Relaxed crystal structures

Li2TiV2O6 (C2/m), relaxed in r2SCAN+U:
{"group": "C2/m", "cell": {"a": 5.147, "b": 8.771, "c": 5.164, "beta": 109.92}, "sites": [["Ti", "2a", 0, 0, 0], ["V", "4g", 0, 0.3356, 0], ["Li", "4h", 0, 0.1718, 0.5], ["O", "4i", 0.7529, 0, 0.2166], ["O", "8j", 0.2265, 0.1683, 0.2191]]}

Sr3TiVO7 (I4mm), relaxed in r2SCAN+U:
{"group": "I4mm", "cell": {"a": 3.911, "c": 20.034}, "sites": [["Sr", "2a", 0, 0, 0], ["Sr", "2a", 0, 0, 0.1766], ["Sr", "2a", 0, 0, 0.365], ["Ti", "2a", 0, 0, 0.7778], ["V", "2a", 0, 0, 0.5828], ["O", "2a", 0, 0, 0.4893], ["O", "2a", 0, 0, 0.6779], ["O", "2a", 0, 0, 0.8747], ["O", "4b", 0, 0.5, 0.0844], ["O", "4b", 0, 0.5, 0.276]]}
